Relaxed structures from a DFT study of a Si dangling bond (backed by two O and one Si) near the interface of SiO2 on Si(110)

They can include metastable forms and reference structures, such as a clean host or a free molecule. Learned potentials proposed many of the starting structures, and made any amorphous part.

A reaction's end (H7O73Si152, charge +1), relaxed in HSE06:
232
Lattice="10.8886 0 0 0 11.5491 0 -0.1241 0.8352 31.0585" pbc="T T T"
Si 1.516 0.308 0.645
Si 1.538 4.088 0.56
Si 7.969 6.079 0.645
Si 7.935 2.162 0.659
Si 2.876 6.043 0.696
Si 1.447 7.893 0.693
Si 2.736 9.861 0.735
Si 2.917 2.192 0.796
Si 8.071 9.927 0.826
Si 6.635 0.213 0.857
Si 6.681 4.133 0.87
Si 6.697 8.031 0.869
Si 0.035 4.112 2.447
Si 0.018 0.293 2.51
Si 9.514 2.196 2.454
Si 9.527 6.035 2.456
Si -0.001 7.953 2.563
Si 9.55 9.904 2.632
Si 4.079 6.038 2.712
Si 4.004 9.878 2.716
Si 5.353 0.245 2.784
Si 4.068 2.204 2.809
Si 5.408 4.12 2.8
Si 5.39 7.989 2.785
Si 1.302 0.277 4.515
Si 8.19 2.192 4.461
Si 1.294 4.124 4.481
Si 8.195 6.038 4.46
Si 1.304 7.96 4.539
Si 6.828 0.266 4.588
Si 2.64 2.203 4.626
Si 6.845 4.118 4.609
Si 2.658 6.04 4.565
Si 6.838 7.965 4.605
Si 2.64 9.892 4.593
Si 8.188 9.894 4.564
Si 9.506 2.192 6.422
Si 10.853 4.122 6.426
Si 9.503 6.046 6.427
Si 5.428 0.272 6.481
Si 10.858 0.271 6.457
Si 4.064 2.199 6.495
Si 5.435 4.119 6.492
Si 4.064 6.039 6.461
Si 5.428 7.965 6.491
Si 10.858 7.964 6.474
Si 4.062 9.893 6.474
Si 9.513 9.893 6.493
Si 8.136 2.195 8.348
Si 1.342 4.12 8.349
Si 1.349 0.269 8.373
Si 6.777 0.27 8.401
Si 2.703 2.197 8.403
Si 6.78 4.12 8.409
Si 2.707 6.042 8.383
Si 8.133 6.047 8.352
Si 1.351 7.966 8.385
Si 6.773 7.969 8.417
Si 2.709 9.892 8.402
Si 8.133 9.892 8.397
Si 4.057 2.195 10.322
Si 9.507 2.192 10.263
Si -0.028 4.123 10.266
Si 5.416 4.12 10.323
Si 4.061 6.046 10.309
Si 9.505 6.05 10.265
Si -0.017 7.969 10.306
Si 5.419 7.971 10.342
Si 4.059 9.892 10.334
Si 9.511 9.89 10.302
Si -0.023 11.816 10.291
Si 5.415 11.818 10.317
Si 2.675 2.193 12.222
Si 8.14 2.191 12.182
Si 1.329 4.128 12.191
Si 6.789 4.122 12.228
Si 2.694 6.048 12.22
Si 8.145 6.05 12.188
Si 1.335 7.972 12.244
Si 8.158 9.891 12.224
Si 1.328 11.811 12.224
Si 6.791 11.806 12.22
Si 6.788 7.979 12.262
Si 2.695 9.895 12.258
Si 4.069 2.177 14.108
Si 9.517 2.189 14.08
Si -0.03 4.119 14.109
Si 5.406 4.109 14.135
Si 4.082 6.064 14.121
Si 9.499 6.055 14.102
Si 5.416 11.816 14.128
Si -0.025 7.972 14.175
Si 5.414 7.989 14.19
Si 4.038 9.899 14.203
Si 9.496 9.886 14.159
Si -0.028 11.812 14.15
Si 1.465 4.098 15.93
Si 2.776 2.159 16.049
Si 8.196 2.195 16.003
Si 6.772 4.091 16.043
Si 8.061 6.048 15.958
Si 2.716 6.06 16.018
Si 8.065 9.899 16.036
Si 6.775 11.849 16.039
Si 1.308 7.965 16.131
Si 1.329 11.845 16.082
Si 6.695 7.981 16.175
Si 2.671 9.897 16.154
Si 0.17 4.178 17.817
Si 9.503 5.929 17.76
Si 9.633 2.316 17.884
Si 9.408 9.971 17.931
Si 4.119 2.175 17.997
Si 5.444 4.109 18.002
Si 4.009 5.98 17.971
Si 10.66 7.962 17.956
Si -0.043 11.815 18.008
Si 5.454 11.792 17.982
Si 5.268 7.935 18.136
Si 3.981 9.975 18.141
O 8.599 2.752 19.106
O 8.606 5.516 19.1
H 3.216 2.179 19.186
O 0.976 4.314 19.272
O 3.053 5.95 19.321
O 8.554 10.103 19.348
O 6.423 11.694 19.317
O 6.379 4.134 19.381
O 0.843 11.594 19.383
O 3.121 10.283 19.533
Si 7.966 4.134 19.644
O 6.084 7.675 19.575
Si 1.866 5.307 20.187
Si 0.291 7.918 20.22
Si 7.438 10.852 20.232
Si 1.755 10.654 20.33
O 1.059 9.244 20.724
O 0.946 6.519 20.774
H 9.86 7.92 20.931
Si 6.118 8.196 21.087
O 6.688 9.702 21.095
O 8.359 4.148 21.206
O 8.077 11.896 21.293
O 2.436 4.513 21.462
O 1.918 11.442 21.724
O 4.667 8.204 21.805
H 9.771 6.454 21.975
O 7.045 7.211 22.044
O 3.041 2.095 22.344
O 4.896 3.966 22.323
Si 3.301 3.678 22.509
Si 8.679 4.498 22.697
O 9.222 6.175 22.739
Si 7.68 0.838 22.775
O 6.634 2.062 22.764
Si 2.047 0.962 22.921
Si 6.03 3.43 23.347
O 9.914 3.708 23.293
Si 8.036 7.351 23.304
O 0.671 1.679 23.403
Si 4.477 8.331 23.408
O 7.301 4.454 23.51
O 8.434 8.902 23.476
O 6.954 11.181 23.541
O 9.001 1.261 23.577
O 3.293 9.33 23.78
Si 10.191 2.25 23.999
O 2.915 4.037 24.048
O 4.109 6.868 24.004
O 5.9 8.843 24.032
Si 7.225 9.762 24.21
O 2.656 11.783 24.232
O 0.825 10.025 24.586
O 5.333 3.29 24.799
O 7.912 6.761 24.789
Si 2.411 10.272 24.763
H 0.395 9.216 24.858
Si 3.878 3.792 25.338
Si 3.606 6.698 25.542
O 10.119 2.5 25.594
O 2.005 6.953 25.647
O 7.613 9.995 25.747
O 10.306 7.126 25.929
O 9.087 4.843 26.129
O 3.999 5.227 26.08
Si 8.842 6.434 26.103
H 6.657 0.746 26.318
O 3.267 2.669 26.298
O 2.882 10.027 26.294
O 4.372 7.847 26.359
Si 0.823 7.018 26.747
Si 9.478 3.407 26.779
Si 6.776 10.922 26.807
O 5.33 10.263 26.952
Si 4.086 9.273 27.075
O 8.143 2.782 27.445
O 8.113 7.017 27.405
O 1.396 1.289 27.599
Si 2.671 2.263 27.737
O 0.896 5.742 27.693
O 1.008 8.299 27.688
O 10.506 3.573 28.009
O 7.505 10.88 28.239
O 9.891 12.016 28.375
O 2.203 3.619 28.49
O 9.699 9.421 28.521
O 3.774 1.479 28.619
Si 0.824 4.444 28.63
O 3.875 8.888 28.627
O 7.387 4.945 28.695
Si 7.458 3.351 28.806
Si 7.407 6.54 28.787
Si 0.568 12.107 28.777
O 5.938 2.841 28.88
O 5.9 7.126 28.855
Si 0.37 9.171 28.878
O 1.133 10.597 28.931
Si 8.95 10.804 28.911
Si 4.765 7.981 29.644
Si 4.814 2.052 29.717
O 8.31 2.928 30.122
O 8.285 6.974 30.084
O 0.705 1.313 30.199
O 0.59 4.845 30.171
O 0.497 8.495 30.33
O 3.76 6.995 30.439
O 8.847 10.88 30.509
O 5.537 0.892 30.57
O 5.532 8.977 30.647
H 3.551 10.697 30.65
O 3.996 3.021 30.715
H 5.602 5.016 30.792

A reaction's end (H7O73Si152, charge +1), relaxed in HSE06:
232
Lattice="10.8886 0 0 0 11.5491 0 -0.1241 0.8352 31.0585" pbc="T T T"
Si 1.511 0.31 0.64
Si 1.528 4.09 0.554
Si 7.929 2.162 0.654
Si 2.868 6.043 0.694
Si 7.959 6.081 0.66
Si 1.443 7.896 0.689
Si 2.731 9.864 0.732
Si 2.911 2.197 0.793
Si 8.061 9.928 0.821
Si 6.627 0.214 0.855
Si 6.675 4.133 0.873
Si 6.686 8.033 0.876
Si 0.03 4.114 2.446
Si 0.014 0.295 2.507
Si 9.509 2.198 2.45
Si 9.523 6.038 2.462
Si -0.006 7.956 2.56
Si 9.545 9.906 2.627
Si 4.074 6.038 2.71
Si 3.998 9.881 2.715
Si 5.347 0.247 2.783
Si 4.061 2.205 2.808
Si 5.403 4.119 2.802
Si 5.382 7.991 2.791
Si 1.298 0.278 4.514
Si 8.188 2.193 4.458
Si 1.291 4.125 4.479
Si 8.192 6.039 4.464
Si 1.301 7.961 4.534
Si 6.825 0.267 4.585
Si 2.636 2.204 4.626
Si 6.843 4.118 4.608
Si 2.655 6.041 4.562
Si 6.835 7.967 4.606
Si 2.636 9.894 4.592
Si 8.185 9.896 4.56
Si 9.505 2.193 6.419
Si 10.852 4.123 6.425
Si 9.502 6.047 6.428
Si 5.427 0.273 6.478
Si 10.857 0.271 6.456
Si 4.063 2.2 6.493
Si 5.434 4.12 6.49
Si 4.064 6.04 6.457
Si 5.428 7.966 6.492
Si 10.857 7.965 6.469
Si 4.062 9.895 6.472
Si 9.512 9.893 6.491
Si 8.138 2.195 8.345
Si 1.344 4.121 8.347
Si 1.351 0.269 8.371
Si 6.779 0.271 8.396
Si 2.704 2.197 8.402
Si 6.782 4.12 8.405
Si 2.709 6.042 8.377
Si 8.134 6.048 8.353
Si 1.353 7.967 8.377
Si 6.776 7.969 8.417
Si 2.711 9.893 8.399
Si 8.134 9.893 8.396
Si 4.06 2.195 10.32
Si 9.511 2.193 10.259
Si -0.024 4.124 10.265
Si 5.42 4.12 10.319
Si 4.066 6.046 10.301
Si 9.508 6.05 10.265
Si -0.015 7.969 10.295
Si 5.423 7.971 10.344
Si 4.064 9.893 10.329
Si 9.515 9.891 10.301
Si -0.019 11.816 10.289
Si 5.419 11.819 10.312
Si 2.682 2.193 12.223
Si 8.146 2.191 12.177
Si 1.336 4.128 12.191
Si 6.794 4.121 12.222
Si 2.701 6.048 12.211
Si 8.149 6.05 12.189
Si 1.344 7.973 12.225
Si 8.162 9.892 12.225
Si 1.335 11.81 12.22
Si 6.797 11.807 12.212
Si 6.793 7.979 12.266
Si 2.703 9.896 12.253
Si 4.077 2.177 14.11
Si 9.524 2.187 14.075
Si -0.022 4.116 14.11
Si 5.417 4.108 14.13
Si 4.094 6.065 14.107
Si 9.506 6.052 14.104
Si -0.023 7.973 14.145
Si -0.019 11.813 14.146
Si 5.426 11.817 14.12
Si 5.425 7.991 14.198
Si 4.048 9.901 14.198
Si 9.502 9.89 14.163
Si 1.474 4.091 15.932
Si 8.205 2.194 15.996
Si 6.788 4.09 16.034
Si 2.731 6.047 16.003
Si 8.072 6.052 15.965
Si 8.075 9.898 16.048
Si 6.782 11.849 16.031
Si 2.793 2.156 16.058
Si 1.343 7.966 16.072
Si 1.331 11.851 16.081
Si 6.7 7.982 16.193
Si 2.684 9.911 16.151
Si 0.185 4.164 17.826
Si 9.505 5.896 17.778
Si 10.638 7.967 17.845
Si 9.617 2.33 17.892
Si 4.037 5.967 17.941
Si 4.144 2.174 18.004
Si 5.474 4.105 17.994
Si 9.411 9.998 17.956
Si -0.042 11.845 18.011
Si 5.476 11.785 17.982
Si 3.991 9.978 18.142
Si 5.272 7.931 18.16
O 8.595 2.771 19.107
O 8.627 5.523 19.125
H 3.244 2.184 19.195
O 0.98 4.297 19.288
O 3.075 5.91 19.287
O 6.48 11.658 19.28
O 6.391 4.158 19.371
O 8.595 10.053 19.397
O 0.852 11.648 19.385
O 3.108 10.292 19.527
O 6.049 7.661 19.604
Si 7.971 4.145 19.696
Si 0.62 7.922 19.965
Si 1.911 5.265 20.179
Si 1.766 10.718 20.33
Si 7.45 10.825 20.256
O 1.037 6.572 20.698
O 1.031 9.275 20.671
H 9.654 8.233 20.754
H 9.78 7.539 21.054
Si 6.074 8.18 21.131
O 6.669 9.683 21.086
O 8.32 4.124 21.244
O 8.084 11.88 21.295
O 2.462 4.52 21.472
O 1.901 11.443 21.742
O 4.596 8.247 21.795
O 6.938 7.198 22.104
O 3.035 2.091 22.331
O 4.913 3.952 22.333
Si 3.325 3.667 22.524
Si 8.71 4.605 22.713
Si 7.686 0.833 22.784
O 6.597 2.015 22.762
O 9.151 6.181 22.76
Si 2.037 0.979 22.945
O 9.938 3.735 23.262
Si 8.051 7.259 23.303
O 0.668 1.694 23.413
Si 6.058 3.409 23.359
Si 4.421 8.353 23.408
O 8.386 8.849 23.44
O 7.329 4.397 23.546
O 7 11.159 23.548
O 9.006 1.288 23.56
O 3.193 9.309 23.771
Si 10.181 2.299 23.98
O 4.08 6.88 23.997
O 5.81 8.919 24.032
O 2.918 4.023 24.052
Si 7.212 9.716 24.195
O 2.654 11.786 24.24
O 0.777 10.082 24.629
O 5.329 3.267 24.803
Si 2.373 10.279 24.778
O 7.827 6.822 24.853
H 0.331 9.266 24.853
Si 3.888 3.787 25.342
Si 3.59 6.697 25.537
O 10.104 2.532 25.582
O 1.988 6.941 25.65
O 7.597 9.937 25.741
O 10.282 7.151 25.936
O 9.067 4.874 26.141
O 4 5.229 26.072
Si 8.807 6.466 26.104
H 6.679 0.713 26.283
O 3.263 2.675 26.309
O 2.872 10.031 26.297
O 4.352 7.844 26.362
Si 0.8 7.024 26.741
Si 9.461 3.434 26.766
Si 6.778 10.892 26.784
O 5.319 10.265 26.956
Si 4.077 9.273 27.073
O 8.131 2.797 27.439
O 8.125 7.033 27.445
O 1.384 1.296 27.602
Si 2.657 2.273 27.742
O 0.873 5.756 27.702
O 1.011 8.304 27.686
O 10.488 3.58 28.005
O 7.5 10.864 28.223
O 9.88 12.015 28.378
O 2.185 3.628 28.495
O 9.698 9.419 28.525
O 3.756 1.488 28.632
Si 0.803 4.452 28.626
O 3.87 8.892 28.63
O 7.378 4.951 28.726
Si 7.452 3.356 28.803
Si 7.408 6.546 28.805
Si 0.556 12.11 28.776
O 5.932 2.843 28.884
O 5.9 7.131 28.875
Si 0.37 9.173 28.872
O 1.127 10.602 28.937
Si 8.94 10.799 28.902
Si 4.757 7.986 29.645
Si 4.806 2.058 29.717
O 8.302 2.922 30.122
O 8.282 6.979 30.109
O 0.692 1.314 30.202
O 0.573 4.845 30.174
O 0.497 8.498 30.328
O 3.751 6.997 30.44
O 8.829 10.877 30.503
O 5.524 0.896 30.575
O 3.997 3.029 30.723
O 5.514 8.98 30.663
H 3.55 10.7 30.652
H 5.59 5.025 30.802
